Relaxed structures from a DFT study of H at the Σ5 (001) twist grain boundary in fcc Rh

They can include metastable forms and reference structures, such as a clean host or a free molecule. Learned potentials proposed many of the starting structures, and made any amorphous part.

A periodic cell (HRh150), relaxed in r2SCAN with the first 20 atoms held:
151
Lattice="6.0093 6.0093 0 -6.0093 6.0093 0 -1.7949 2.9904 29.013" pbc="T T T"
Rh 1.199 3.612 0.053
Rh 1.199 9.621 0.053
Rh -1.803 6.61 1.849
Rh 4.206 6.611 1.849
Rh 0.623 1.818 2.097
Rh -0.586 4.186 2.097
Rh -4.228 5.393 2.096
Rh 1.781 5.392 2.096
Rh 0.623 7.827 2.097
Rh -3.02 9.035 2.098
Rh 2.989 9.035 2.098
Rh -0.586 10.195 2.097
Rh -1.814 4.178 28.816
Rh -4.18 5.386 28.814
Rh -3.021 7.82 28.818
Rh 2.988 7.82 28.818
Rh -5.389 9.029 28.817
Rh 0.62 9.029 28.817
Rh -1.814 10.187 28.816
Rh -4.18 11.394 28.814
Rh -1.207 2.391 3.912
Rh -2.401 4.822 3.914
Rh 3.608 4.822 3.914
Rh -0.013 6.012 3.914
Rh -3.596 7.207 3.915
Rh 2.413 7.206 3.914
Rh -1.207 8.4 3.912
Rh -0.013 12.021 3.915
Rh 1.202 3.606 3.952
Rh 1.203 9.616 3.952
Rh 0.597 1.796 5.824
Rh -0.61 4.209 5.824
Rh -4.205 5.417 5.83
Rh 1.804 5.416 5.829
Rh -1.804 6.61 5.825
Rh 4.205 6.609 5.825
Rh 0.598 7.805 5.824
Rh -2.999 9.012 5.824
Rh 3.01 9.012 5.824
Rh -0.61 10.218 5.824
Rh -1.199 2.404 7.722
Rh 1.192 3.607 7.727
Rh -2.412 4.803 7.723
Rh -0.002 6.011 7.724
Rh -3.601 7.218 7.725
Rh 2.408 7.217 7.725
Rh -1.198 8.413 7.721
Rh 1.194 9.615 7.726
Rh -2.413 10.811 7.723
Rh -0.003 12.019 7.724
Rh -0.603 4.215 9.625
Rh -4.211 5.411 9.622
Rh 1.799 5.41 9.624
Rh -1.809 6.604 9.62
Rh 4.202 6.603 9.62
Rh -5.405 7.81 9.623
Rh 0.606 7.811 9.625
Rh -3.015 9.019 9.624
Rh 2.994 9.018 9.624
Rh -0.601 10.224 9.623
Rh -1.206 2.405 11.499
Rh 1.203 3.613 11.532
Rh -2.423 4.812 11.533
Rh 0.004 6.006 11.529
Rh -3.616 7.197 11.533
Rh 2.399 7.202 11.531
Rh -1.208 8.416 11.495
Rh 1.201 9.63 11.536
Rh -2.418 10.824 11.533
Rh 0.009 12.017 11.537
Rh -0.641 4.178 13.352
Rh -1.801 6.624 13.35
Rh 4.23 6.633 13.358
Rh -5.423 7.835 13.36
Rh 0.573 7.863 13.352
Rh -2.99 8.985 13.354
Rh 3.013 8.992 13.357
Rh -0.631 10.209 13.358
Rh -4.211 5.407 13.609
Rh 1.848 5.382 13.58
H 0.446 6.111 14.396
Rh -1.198 2.393 15.407
Rh -1.207 8.415 15.41
Rh 0.007 4.798 15.674
Rh -2.415 5.985 15.658
Rh -4.78 7.188 15.652
Rh 1.243 7.217 15.677
Rh -3.618 9.615 15.66
Rh 2.392 9.629 15.66
Rh 0.025 10.83 15.658
Rh -2.404 11.984 15.659
Rh -1.792 4.185 17.482
Rh -4.2 5.402 17.516
Rh 1.812 5.398 17.517
Rh -0.603 6.618 17.485
Rh -2.986 7.808 17.48
Rh 3.033 7.81 17.483
Rh -5.409 8.993 17.487
Rh 0.598 9.005 17.484
Rh -1.791 10.194 17.477
Rh -0.596 12.623 17.477
Rh -1.19 2.395 19.397
Rh 0 4.798 19.391
Rh -2.389 6.003 19.392
Rh -4.801 7.206 19.398
Rh 1.208 7.209 19.392
Rh -1.193 8.405 19.394
Rh -3.596 9.599 19.392
Rh 2.414 9.598 19.392
Rh -0.001 10.807 19.392
Rh -2.388 12.013 19.39
Rh -1.801 4.198 21.29
Rh -4.199 5.401 21.291
Rh 1.81 5.402 21.292
Rh -0.587 6.602 21.294
Rh -2.996 7.798 21.29
Rh 3.012 7.798 21.289
Rh -5.402 9.012 21.289
Rh 0.606 9.011 21.289
Rh -1.802 10.208 21.288
Rh -0.588 12.612 21.295
Rh 0.012 4.8 23.191
Rh -2.396 5.995 23.191
Rh -4.801 7.21 23.191
Rh 1.208 7.21 23.191
Rh -7.211 8.405 23.186
Rh -1.202 8.405 23.186
Rh -3.599 9.607 23.188
Rh 2.409 9.606 23.188
Rh 0.012 10.809 23.191
Rh -2.397 12.006 23.191
Rh -1.788 4.2 25.088
Rh -4.203 5.408 25.088
Rh -0.596 6.603 25.085
Rh -2.997 7.797 25.086
Rh 3.012 7.797 25.087
Rh -5.411 9.004 25.088
Rh 0.599 9.004 25.088
Rh -1.788 10.21 25.088
Rh -4.203 11.418 25.088
Rh -0.596 12.612 25.085
Rh 0.001 4.814 27
Rh -2.386 6.006 26.999
Rh -4.816 7.2 27
Rh 1.193 7.2 27
Rh -7.203 8.392 27.001
Rh -1.193 8.392 27.001
Rh -3.6 9.607 26.962
Rh 2.409 9.607 26.962
Rh 0.002 10.823 27.001
Rh -2.386 12.016 26.999

A periodic cell (HRh150), relaxed in r2SCAN with the first 20 atoms held:
151
Lattice="6.0093 6.0093 0 -6.0093 6.0093 0 -1.7949 2.9904 29.013" pbc="T T T"
Rh 1.199 3.612 0.053
Rh 1.199 9.621 0.053
Rh -1.803 6.61 1.849
Rh 4.206 6.611 1.849
Rh 0.623 1.818 2.097
Rh -0.586 4.186 2.097
Rh -4.228 5.393 2.096
Rh 1.781 5.392 2.096
Rh 0.623 7.827 2.097
Rh -3.02 9.035 2.098
Rh 2.989 9.035 2.098
Rh -0.586 10.195 2.097
Rh -1.814 4.178 28.816
Rh -4.18 5.386 28.814
Rh -3.021 7.82 28.818
Rh 2.988 7.82 28.818
Rh -5.389 9.029 28.817
Rh 0.62 9.029 28.817
Rh -1.814 10.187 28.816
Rh -4.18 11.394 28.814
Rh -1.205 2.391 3.912
Rh -2.4 4.822 3.915
Rh 3.61 4.822 3.914
Rh -0.012 6.012 3.914
Rh -3.594 7.206 3.914
Rh 2.415 7.207 3.914
Rh -1.205 8.401 3.912
Rh -0.012 12.021 3.914
Rh 1.204 3.606 3.952
Rh 1.204 9.616 3.952
Rh 0.601 1.796 5.825
Rh -0.607 4.209 5.824
Rh -4.203 5.416 5.83
Rh 1.807 5.417 5.829
Rh -1.801 6.61 5.825
Rh 4.209 6.61 5.825
Rh 0.601 7.805 5.825
Rh -2.996 9.012 5.823
Rh 3.014 9.012 5.824
Rh -0.607 10.218 5.824
Rh -1.193 2.404 7.722
Rh 1.197 3.608 7.727
Rh -2.407 4.803 7.723
Rh 0.002 6.011 7.724
Rh -3.598 7.218 7.724
Rh 2.413 7.217 7.724
Rh -1.194 8.414 7.721
Rh 1.198 9.616 7.728
Rh -2.408 10.812 7.723
Rh 0.002 12.019 7.724
Rh -0.598 4.216 9.626
Rh -4.203 5.41 9.622
Rh 1.805 5.411 9.624
Rh -1.805 6.605 9.617
Rh 4.207 6.605 9.62
Rh -5.398 7.811 9.624
Rh 0.611 7.81 9.623
Rh -3.01 9.018 9.626
Rh 3.001 9.019 9.623
Rh -0.597 10.225 9.626
Rh -1.201 2.404 11.499
Rh 1.206 3.616 11.534
Rh -2.411 4.814 11.536
Rh 0.016 6.008 11.534
Rh -3.605 7.198 11.533
Rh 2.403 7.206 11.53
Rh -1.198 8.412 11.494
Rh 1.212 9.63 11.536
Rh -2.407 10.826 11.528
Rh 0.021 12.019 11.534
Rh -2.976 8.967 13.35
Rh -0.605 10.207 13.35
Rh -0.627 4.188 13.359
Rh -1.775 6.621 13.358
Rh 4.244 6.642 13.352
Rh -5.416 7.838 13.36
Rh 0.587 7.845 13.357
Rh 3.02 8.995 13.358
Rh -4.201 5.41 13.608
Rh 1.76 5.436 13.58
H -2.853 10.702 14.388
Rh -1.197 2.398 15.406
Rh -1.189 8.394 15.41
Rh 0.011 4.823 15.661
Rh -2.419 5.978 15.656
Rh -4.787 7.179 15.657
Rh 1.221 7.193 15.658
Rh -3.638 9.592 15.681
Rh 2.384 9.62 15.655
Rh 0.021 10.822 15.66
Rh -2.4 12.01 15.673
Rh -1.799 4.184 17.477
Rh -4.204 5.397 17.516
Rh 1.803 5.401 17.517
Rh -0.604 6.614 17.477
Rh -2.991 7.803 17.483
Rh 3.015 7.815 17.486
Rh -5.426 8.998 17.484
Rh 0.593 9 17.481
Rh -1.792 10.19 17.485
Rh -0.603 12.623 17.482
Rh -1.202 2.394 19.397
Rh -0.007 4.797 19.39
Rh -2.395 6.003 19.392
Rh -4.808 7.209 19.394
Rh 1.202 7.208 19.393
Rh -1.199 8.403 19.394
Rh -3.602 9.598 19.391
Rh 2.407 9.602 19.396
Rh -0.007 10.807 19.393
Rh -2.395 12.012 19.391
Rh -1.806 4.198 21.29
Rh -4.204 5.401 21.292
Rh 1.804 5.4 21.292
Rh -0.592 6.602 21.293
Rh -3.001 7.797 21.289
Rh 3.006 7.797 21.29
Rh -5.407 9.011 21.289
Rh 0.601 9.011 21.29
Rh -1.807 10.208 21.29
Rh -0.593 12.612 21.294
Rh 0.008 4.799 23.191
Rh -2.4 5.996 23.192
Rh -4.805 7.209 23.191
Rh 1.204 7.209 23.191
Rh -7.215 8.404 23.186
Rh -1.205 8.405 23.186
Rh -3.603 9.606 23.188
Rh 2.406 9.606 23.189
Rh 0.008 10.809 23.191
Rh -2.401 12.005 23.192
Rh -1.791 4.2 25.088
Rh -4.206 5.408 25.088
Rh -0.599 6.603 25.086
Rh -3 7.797 25.086
Rh 3.01 7.797 25.086
Rh -5.413 9.004 25.089
Rh 0.596 9.003 25.088
Rh -1.791 10.209 25.088
Rh -4.206 11.418 25.088
Rh -0.599 12.612 25.085
Rh 0 4.814 27
Rh -2.388 6.006 26.999
Rh -4.817 7.2 27
Rh 1.192 7.2 27
Rh -7.204 8.392 27.001
Rh -1.195 8.392 27.001
Rh -3.602 9.607 26.962
Rh 2.408 9.607 26.962
Rh 0 10.823 27
Rh -2.387 12.016 26.999

A periodic cell (HRh150), relaxed in r2SCAN with the first 20 atoms held:
151
Lattice="6.0093 6.0093 0 -6.0093 6.0093 0 -1.7949 2.9904 29.013" pbc="T T T"
Rh 1.199 3.612 0.053
Rh 1.199 9.621 0.053
Rh -1.803 6.61 1.849
Rh 4.206 6.611 1.849
Rh 0.623 1.818 2.097
Rh -0.586 4.186 2.097
Rh -4.228 5.393 2.096
Rh 1.781 5.392 2.096
Rh 0.623 7.827 2.097
Rh -3.02 9.035 2.098
Rh 2.989 9.035 2.098
Rh -0.586 10.195 2.097
Rh -1.814 4.178 28.816
Rh -4.18 5.386 28.814
Rh -3.021 7.82 28.818
Rh 2.988 7.82 28.818
Rh -5.389 9.029 28.817
Rh 0.62 9.029 28.817
Rh -1.814 10.187 28.816
Rh -4.18 11.394 28.814
Rh -1.206 2.39 3.912
Rh -2.401 4.821 3.915
Rh 3.609 4.821 3.915
Rh -0.013 6.011 3.914
Rh -3.595 7.206 3.914
Rh 2.414 7.206 3.914
Rh -1.206 8.4 3.911
Rh -0.013 12.021 3.914
Rh 1.203 3.606 3.952
Rh 1.203 9.615 3.952
Rh 0.6 1.795 5.825
Rh -0.609 4.208 5.824
Rh -4.205 5.415 5.83
Rh 1.805 5.415 5.83
Rh -1.803 6.609 5.825
Rh 4.207 6.608 5.825
Rh 0.599 7.803 5.824
Rh -2.998 9.011 5.824
Rh 3.012 9.011 5.824
Rh -0.609 10.216 5.824
Rh -1.196 2.402 7.721
Rh 1.195 3.606 7.727
Rh -2.411 4.801 7.722
Rh -0.001 6.009 7.725
Rh -3.6 7.216 7.725
Rh 2.41 7.215 7.724
Rh -1.197 8.411 7.721
Rh 1.194 9.613 7.727
Rh -2.411 10.81 7.723
Rh 0 12.017 7.724
Rh -0.601 4.212 9.624
Rh -4.208 5.405 9.621
Rh 1.801 5.408 9.624
Rh -1.806 6.602 9.621
Rh 4.204 6.602 9.618
Rh -5.401 7.808 9.624
Rh 0.607 7.809 9.625
Rh -3.013 9.015 9.626
Rh 3 9.014 9.62
Rh -0.601 10.221 9.625
Rh -1.206 2.403 11.498
Rh 1.201 3.616 11.533
Rh -2.414 4.81 11.537
Rh 0.011 6.004 11.536
Rh -3.612 7.189 11.532
Rh 2.399 7.198 11.534
Rh -1.202 8.41 11.498
Rh 1.213 9.622 11.531
Rh -2.417 10.827 11.529
Rh 0.011 12.015 11.532
Rh -3.019 8.981 13.332
Rh -0.6 10.217 13.344
Rh -0.623 4.189 13.36
Rh -1.78 6.619 13.357
Rh 4.218 6.63 13.358
Rh -5.432 7.831 13.356
Rh 0.592 7.83 13.355
Rh 3.019 8.993 13.358
Rh -4.203 5.41 13.608
Rh 1.793 5.418 13.604
H -1.907 9.762 14.629
Rh -1.196 2.4 15.405
Rh -1.171 8.361 15.432
Rh 0.014 4.829 15.66
Rh -2.419 5.974 15.658
Rh -4.779 7.195 15.653
Rh 1.238 7.189 15.656
Rh -3.651 9.634 15.663
Rh 2.386 9.621 15.656
Rh 0.035 10.848 15.666
Rh -2.41 12.006 15.667
Rh -1.795 4.188 17.477
Rh -4.202 5.402 17.515
Rh 1.806 5.405 17.52
Rh -0.6 6.62 17.48
Rh -2.991 7.808 17.483
Rh 3.024 7.814 17.481
Rh -5.416 9.006 17.483
Rh 0.6 9.004 17.485
Rh -1.792 10.201 17.485
Rh -0.598 12.633 17.48
Rh -1.197 2.399 19.397
Rh -0.004 4.799 19.393
Rh -2.39 6.006 19.391
Rh -4.805 7.213 19.394
Rh 1.204 7.213 19.394
Rh -1.196 8.408 19.394
Rh -3.598 9.601 19.391
Rh 2.412 9.602 19.393
Rh -0.004 10.81 19.391
Rh -2.391 12.017 19.391
Rh -1.804 4.202 21.29
Rh -4.202 5.404 21.291
Rh 1.808 5.404 21.291
Rh -0.589 6.605 21.294
Rh -2.999 7.8 21.289
Rh 3.01 7.8 21.289
Rh -5.404 9.013 21.29
Rh 0.604 9.014 21.29
Rh -1.804 10.21 21.29
Rh -0.59 12.614 21.294
Rh 0.01 4.801 23.191
Rh -2.398 5.998 23.192
Rh -4.803 7.212 23.191
Rh 1.206 7.212 23.191
Rh -7.213 8.406 23.187
Rh -1.203 8.407 23.187
Rh -3.601 9.608 23.189
Rh 2.408 9.609 23.189
Rh 0.01 10.811 23.191
Rh -2.398 12.007 23.191
Rh -1.789 4.201 25.088
Rh -4.204 5.41 25.088
Rh -0.598 6.604 25.086
Rh -2.998 7.799 25.086
Rh 3.011 7.799 25.086
Rh -5.412 9.005 25.088
Rh 0.597 9.005 25.088
Rh -1.789 10.211 25.088
Rh -4.204 11.419 25.088
Rh -0.598 12.614 25.085
Rh 0.001 4.815 27
Rh -2.387 6.007 26.999
Rh -4.817 7.2 27
Rh 1.193 7.2 27
Rh -7.203 8.393 27.001
Rh -1.194 8.393 27.001
Rh -3.601 9.608 26.962
Rh 2.408 9.608 26.962
Rh 0.001 10.824 27
Rh -2.387 12.016 26.999

A periodic cell (HRh149), relaxed in r2SCAN with the first 20 atoms held:
150
Lattice="6.0093 6.0093 0 -6.0093 6.0093 0 -1.7949 2.9904 29.013" pbc="T T T"
Rh 1.199 3.612 0.053
Rh 1.199 9.621 0.053
Rh -1.803 6.61 1.849
Rh 4.206 6.611 1.849
Rh 0.623 1.818 2.097
Rh -0.586 4.186 2.097
Rh -4.228 5.393 2.096
Rh 1.781 5.392 2.096
Rh 0.623 7.827 2.097
Rh -3.02 9.035 2.098
Rh 2.989 9.035 2.098
Rh -0.586 10.195 2.097
Rh -1.814 4.178 28.816
Rh -4.18 5.386 28.814
Rh -3.021 7.82 28.818
Rh 2.988 7.82 28.818
Rh -5.389 9.029 28.817
Rh 0.62 9.029 28.817
Rh -1.814 10.187 28.816
Rh -4.18 11.394 28.814
Rh -1.23 2.393 3.92
Rh -2.423 4.82 3.922
Rh 3.586 4.821 3.922
Rh -0.037 6.013 3.918
Rh -3.618 7.208 3.922
Rh 2.389 7.207 3.924
Rh -1.227 8.402 3.921
Rh -0.037 12.024 3.919
Rh 1.178 3.607 3.961
Rh 1.18 9.617 3.958
Rh 0.551 1.797 5.84
Rh -0.655 4.208 5.84
Rh -4.25 5.42 5.84
Rh 1.756 5.418 5.842
Rh -1.849 6.611 5.839
Rh 4.16 6.61 5.838
Rh 0.552 7.806 5.84
Rh -3.044 9.014 5.837
Rh 2.965 9.014 5.84
Rh -0.652 10.219 5.836
Rh -1.267 2.401 7.745
Rh 1.13 3.607 7.747
Rh -2.48 4.809 7.744
Rh -0.07 6.009 7.747
Rh -3.671 7.223 7.744
Rh 2.336 7.217 7.746
Rh -1.263 8.417 7.74
Rh 1.13 9.619 7.748
Rh -2.478 10.816 7.74
Rh -0.068 12.017 7.74
Rh -0.688 4.216 9.644
Rh -1.907 6.616 9.638
Rh 4.12 6.602 9.641
Rh 2.915 9.019 9.643
Rh -4.309 5.41 9.656
Rh 1.717 5.406 9.656
Rh -5.493 7.809 9.654
Rh 0.513 7.818 9.654
Rh -3.104 9.025 9.651
Rh -0.695 10.228 9.657
Rh -1.326 2.385 11.536
Rh -2.52 4.816 11.55
Rh -0.108 6.021 11.525
Rh -1.332 8.434 11.539
Rh 1.097 3.603 11.57
Rh -3.716 7.223 11.576
Rh 2.307 7.199 11.555
Rh 1.095 9.626 11.557
Rh -2.527 10.816 11.59
Rh -0.119 12.018 11.577
Rh -1.891 6.63 13.344
Rh -0.749 4.201 13.396
Rh -5.581 7.818 13.377
Rh 0.462 7.837 13.392
Rh 2.893 8.996 13.361
Rh -0.736 10.203 13.405
Rh 1.621 5.424 13.463
Rh 4.076 6.663 13.54
Rh -4.292 5.405 13.57
Rh -3.195 8.971 13.592
H -3.021 8.323 15.256
Rh -2.608 10.918 15.28
Rh -1.1 2.417 15.469
Rh 1.63 7.07 15.512
Rh -1.182 8.483 15.45
Rh 0.219 4.783 15.631
Rh -4.592 7.24 15.588
Rh -2.251 5.947 15.66
Rh 2.499 9.633 15.682
Rh 0.115 10.866 15.66
Rh -0.418 6.61 17.4
Rh 3.167 7.79 17.447
Rh -5.276 9.006 17.447
Rh 0.705 8.981 17.426
Rh -0.489 12.64 17.43
Rh -1.655 4.178 17.462
Rh -4.091 5.413 17.486
Rh 1.988 5.371 17.479
Rh -2.868 7.815 17.47
Rh -1.683 10.195 17.534
Rh 1.313 7.202 19.345
Rh -1.082 2.392 19.371
Rh 0.116 4.797 19.355
Rh -2.272 6.006 19.358
Rh -4.701 7.209 19.364
Rh -1.071 8.386 19.358
Rh -3.495 9.588 19.369
Rh 2.518 9.597 19.359
Rh 0.115 10.811 19.364
Rh -2.279 12.022 19.37
Rh -1.708 4.212 21.257
Rh -4.11 5.386 21.254
Rh -0.504 6.604 21.271
Rh -2.921 7.792 21.263
Rh 3.109 7.804 21.258
Rh -5.317 9.013 21.271
Rh 0.701 8.998 21.261
Rh -1.71 10.2 21.265
Rh -4.11 11.413 21.265
Rh -0.5 12.604 21.276
Rh 0.077 4.799 23.172
Rh -2.331 5.996 23.173
Rh -4.737 7.205 23.172
Rh 1.274 7.21 23.17
Rh -7.144 8.404 23.171
Rh -1.135 8.402 23.168
Rh -3.534 9.603 23.167
Rh 2.479 9.606 23.168
Rh 0.081 10.804 23.17
Rh -2.33 12.004 23.169
Rh -1.746 4.2 25.077
Rh -4.157 5.408 25.076
Rh -0.551 6.602 25.075
Rh -2.953 7.796 25.072
Rh 3.06 7.796 25.072
Rh -5.367 9.004 25.075
Rh 0.646 9.003 25.075
Rh -1.745 10.206 25.074
Rh -4.156 11.418 25.072
Rh -0.55 12.609 25.073
Rh 0.024 4.811 26.993
Rh -2.363 6.006 26.994
Rh -4.791 7.2 26.991
Rh 1.219 7.199 26.99
Rh -7.181 8.391 26.994
Rh -1.171 8.393 26.993
Rh -3.579 9.607 26.955
Rh 2.43 9.606 26.955
Rh 0.024 10.822 26.992
Rh -2.363 12.014 26.994

A periodic cell (HRh150), relaxed in r2SCAN with the first 20 atoms held:
151
Lattice="6.0093 6.0093 0 -6.0093 6.0093 0 -1.7949 2.9904 29.013" pbc="T T T"
Rh 1.199 3.612 0.053
Rh 1.199 9.621 0.053
Rh -1.803 6.61 1.849
Rh 4.206 6.611 1.849
Rh 0.623 1.818 2.097
Rh -0.586 4.186 2.097
Rh -4.228 5.393 2.096
Rh 1.781 5.392 2.096
Rh 0.623 7.827 2.097
Rh -3.02 9.035 2.098
Rh 2.989 9.035 2.098
Rh -0.586 10.195 2.097
Rh -1.814 4.178 28.816
Rh -4.18 5.386 28.814
Rh -3.021 7.82 28.818
Rh 2.988 7.82 28.818
Rh -5.389 9.029 28.817
Rh 0.62 9.029 28.817
Rh -1.814 10.187 28.816
Rh -4.18 11.394 28.814
Rh -1.206 2.392 3.912
Rh -2.4 4.822 3.914
Rh 3.609 4.823 3.914
Rh -0.013 6.013 3.915
Rh -3.595 7.207 3.914
Rh 2.414 7.207 3.914
Rh -1.206 8.401 3.911
Rh -0.013 12.022 3.915
Rh 1.203 3.607 3.953
Rh 1.203 9.616 3.951
Rh 0.6 1.797 5.824
Rh -0.609 4.21 5.824
Rh -4.204 5.417 5.83
Rh 1.805 5.418 5.83
Rh -1.802 6.612 5.825
Rh 4.207 6.611 5.825
Rh 0.6 7.806 5.825
Rh -2.997 9.014 5.824
Rh 3.012 9.013 5.824
Rh -0.608 10.219 5.824
Rh -1.196 2.406 7.721
Rh 1.195 3.61 7.727
Rh -2.411 4.805 7.723
Rh 0 6.013 7.724
Rh -3.598 7.221 7.724
Rh 2.41 7.219 7.725
Rh -1.195 8.416 7.721
Rh 1.195 9.618 7.728
Rh -2.41 10.814 7.724
Rh 0 12.021 7.723
Rh -0.601 4.217 9.624
Rh -4.207 5.416 9.621
Rh 1.803 5.413 9.624
Rh -1.805 6.608 9.62
Rh 4.204 6.607 9.619
Rh -5.405 7.815 9.62
Rh 0.608 7.814 9.626
Rh -3.012 9.02 9.625
Rh 2.997 9.021 9.624
Rh -0.6 10.227 9.626
Rh -1.201 2.406 11.498
Rh 1.206 3.62 11.537
Rh -2.413 4.817 11.532
Rh 0.015 6.005 11.529
Rh -3.618 7.205 11.528
Rh 2.404 7.203 11.53
Rh -1.205 8.418 11.498
Rh 1.208 9.639 11.534
Rh -2.414 10.827 11.536
Rh 0.011 12.021 11.537
Rh -1.806 6.614 13.345
Rh 0.615 7.85 13.334
Rh -0.616 4.192 13.358
Rh 4.226 6.632 13.36
Rh -5.423 7.837 13.361
Rh -2.995 9 13.353
Rh 3.028 8.999 13.354
Rh -0.626 10.212 13.357
Rh -4.209 5.407 13.608
Rh 1.813 5.399 13.603
H -0.483 7.05 14.627
Rh -1.2 2.391 15.405
Rh -1.226 8.448 15.432
Rh 0.015 4.802 15.668
Rh -2.43 5.959 15.664
Rh -4.783 7.186 15.653
Rh 1.254 7.173 15.66
Rh -3.635 9.619 15.659
Rh 2.383 9.613 15.656
Rh 0.025 10.833 15.66
Rh -2.409 11.978 15.657
Rh -1.798 4.175 17.481
Rh -4.203 5.397 17.515
Rh 1.808 5.394 17.52
Rh -0.604 6.607 17.485
Rh -2.995 7.804 17.484
Rh 3.022 7.802 17.481
Rh -5.419 8.994 17.482
Rh 0.596 8.999 17.484
Rh -1.796 10.188 17.48
Rh -0.601 12.62 17.477
Rh -1.196 2.39 19.397
Rh -0.006 4.794 19.391
Rh -2.393 6 19.391
Rh -4.807 7.205 19.395
Rh 1.203 7.206 19.393
Rh -1.198 8.4 19.394
Rh -3.599 9.595 19.393
Rh 2.41 9.595 19.392
Rh -0.006 10.804 19.391
Rh -2.393 12.011 19.393
Rh -1.804 4.196 21.289
Rh -4.203 5.397 21.291
Rh 1.806 5.398 21.291
Rh -0.591 6.599 21.294
Rh -3 7.794 21.29
Rh 3.008 7.796 21.29
Rh -5.406 9.008 21.289
Rh 0.603 9.009 21.289
Rh -1.806 10.205 21.29
Rh -0.591 12.608 21.294
Rh 0.009 4.798 23.191
Rh -2.399 5.993 23.191
Rh -4.804 7.207 23.191
Rh 1.205 7.208 23.191
Rh -7.213 8.403 23.186
Rh -1.205 8.402 23.186
Rh -3.602 9.604 23.188
Rh 2.407 9.604 23.188
Rh 0.009 10.806 23.191
Rh -2.4 12.003 23.191
Rh -1.79 4.199 25.088
Rh -4.205 5.407 25.088
Rh -0.599 6.601 25.086
Rh -2.999 7.796 25.086
Rh 3.01 7.796 25.086
Rh -5.412 9.002 25.088
Rh 0.597 9.002 25.088
Rh -1.79 10.208 25.088
Rh -4.205 11.417 25.088
Rh -0.598 12.611 25.085
Rh 0.001 4.813 27
Rh -2.387 6.005 26.999
Rh -4.817 7.199 27
Rh 1.192 7.199 27
Rh -7.204 8.391 27.001
Rh -1.194 8.391 27.001
Rh -3.601 9.606 26.962
Rh 2.408 9.607 26.962
Rh 0.001 10.822 27
Rh -2.387 12.015 26.999
